Relaxed crystal structures

PbCdCl4 (I41/a), relaxed in r2SCAN+rVV10:
{"group": "I4_1/a", "origin": 2, "cell": {"a": 6.707, "c": 14.227}, "sites": [["Pb", "4a", 0, 0.25, 0.125], ["Cd", "4b", 0, 0.25, 0.625], ["Cl", "16f", 0.1841, 0.0102, 0.2844]]}

PbSnCl4 (P21/m), relaxed in r2SCAN+rVV10:
{"group": "P2_1/m", "cell": {"a": 7.645, "b": 4.451, "c": 9.119, "beta": 89}, "sites": [["Pb", "2e", 0.2354, 0.25, 0.0877], ["Sn", "2e", 0.7345, 0.25, 0.4194], ["Cl", "2e", 0.1464, 0.25, 0.4274], ["Cl", "2e", 0.6383, 0.25, 0.0803], ["Cl", "2e", 0.0189, 0.25, 0.8385], ["Cl", "2e", 0.5225, 0.25, 0.654]]}

BaPbCl4 (P21/m), relaxed in r2SCAN+rVV10:
{"group": "P2_1/m", "cell": {"a": 7.684, "b": 4.653, "c": 9.163, "beta": 88.61}, "sites": [["Pb", "2e", 0.2443, 0.25, 0.1015], ["Ba", "2e", 0.7461, 0.25, 0.3833], ["Cl", "2e", 0.1461, 0.25, 0.416], ["Cl", "2e", 0.6395, 0.25, 0.0591], ["Cl", "2e", 0.0334, 0.25, 0.8403], ["Cl", "2e", 0.5191, 0.25, 0.6743]]}

LiBiCl4 (P2/c), relaxed in r2SCAN+rVV10:
{"group": "P2/c", "cell": {"a": 6.006, "b": 7.478, "c": 6.609, "beta": 90.02}, "sites": [["Bi", "2e", 0, 0.17, 0.25], ["Li", "2f", 0.5, 0.6296, 0.25], ["Cl", "4g", 0.2544, 0.1182, 0.9122], ["Cl", "4g", 0.2665, 0.3977, 0.4299]]}

PbSnCl4 (P2/m), relaxed in r2SCAN+rVV10:
{"group": "P2/m", "cell": {"a": 7.422, "b": 4.286, "c": 5.687, "beta": 90.01}, "sites": [["Pb", "1a", 0, 0, 0], ["Sn", "1e", 0.5, 0.5, 0], ["Cl", "2m", 0.3376, 0, 0.2586], ["Cl", "2n", 0.8292, 0.5, 0.2628]]}

LiBiCl4 (P21/c), relaxed in r2SCAN+rVV10:
{"group": "P2_1/c", "cell": {"a": 7.149, "b": 6.453, "c": 7.226, "beta": 114.82}, "sites": [["Bi", "2a", 0, 0, 0], ["Li", "2d", 0.5, 0, 0.5], ["Cl", "4e", 0.8581, 0.3517, 0.111], ["Cl", "4e", 0.3771, 0.3334, 0.6481]]}

CaPbCl4 (P4/mmm), relaxed in r2SCAN+rVV10:
{"group": "P4/mmm", "cell": {"a": 4.808, "c": 6.845}, "sites": [["Ca", "1a", 0, 0, 0], ["Pb", "1d", 0.5, 0.5, 0.5], ["Cl", "4i", 0, 0.5, 0.2403]]}

NaBiCl4 (P-1), relaxed in r2SCAN+rVV10:
{"group": "P-1", "cell": {"a": 6.543, "b": 7.013, "c": 6.768, "alpha": 90.64, "beta": 99.5, "gamma": 88.46}, "sites": [["Bi", "2i", 0.2873, 0.0702, 0.1963], ["Na", "2i", 0.2891, 0.4562, 0.6874], ["Cl", "2i", 0.098, 0.3824, 0.2805], ["Cl", "2i", 0.0831, 0.1179, 0.8029], ["Cl", "2i", 0.419, 0.7751, 0.4941], ["Cl", "2i", 0.4417, 0.739, 0.9936]]}

LiBiCl4 (P-1), relaxed in r2SCAN+rVV10:
{"group": "P-1", "cell": {"a": 6.884, "b": 6.951, "c": 7.028, "alpha": 110.27, "beta": 108.54, "gamma": 71.78}, "sites": [["Bi", "2i", 0.2787, 0.0947, 0.1837], ["Li", "2i", 0.2527, 0.6213, 0.6141], ["Cl", "2i", 0.0204, 0.4597, 0.2554], ["Cl", "2i", 0.0584, 0.0187, 0.7681], ["Cl", "2i", 0.4718, 0.7406, 0.4466], ["Cl", "2i", 0.5356, 0.7172, 0.9574]]}

NaBiCl4 (P-1), relaxed in r2SCAN:
{"group": "P-1", "cell": {"a": 6.701, "b": 7.071, "c": 6.877, "alpha": 91.54, "beta": 100.87, "gamma": 87.24}, "sites": [["Bi", "2i", 0.2851, 0.0679, 0.1948], ["Na", "2i", 0.2938, 0.4615, 0.6868], ["Cl", "2i", 0.0922, 0.3718, 0.2917], ["Cl", "2i", 0.072, 0.1237, 0.8132], ["Cl", "2i", 0.4214, 0.7762, 0.492], ["Cl", "2i", 0.4544, 0.7433, 0.9903]]}

NaBiCl4 (I41/a), relaxed in r2SCAN:
{"group": "I4_1/a", "origin": 2, "cell": {"a": 6.792, "c": 13.536}, "sites": [["Bi", "4a", 0, 0.25, 0.125], ["Na", "4b", 0, 0.25, 0.625], ["Cl", "16f", 0.2078, 0.0263, 0.2823]]}

LiBiCl4 (P-1), relaxed in r2SCAN+rVV10:
{"group": "P-1", "cell": {"a": 6.507, "b": 6.621, "c": 6.73, "alpha": 91.08, "beta": 95.84, "gamma": 93.76}, "sites": [["Bi", "2i", 0.2855, 0.0647, 0.2012], ["Li", "2i", 0.264, 0.4803, 0.6454], ["Cl", "2i", 0.0811, 0.3622, 0.3192], ["Cl", "2i", 0.1034, 0.1618, 0.8287], ["Cl", "2i", 0.4538, 0.7518, 0.4636], ["Cl", "2i", 0.4031, 0.7308, 0.9537]]}
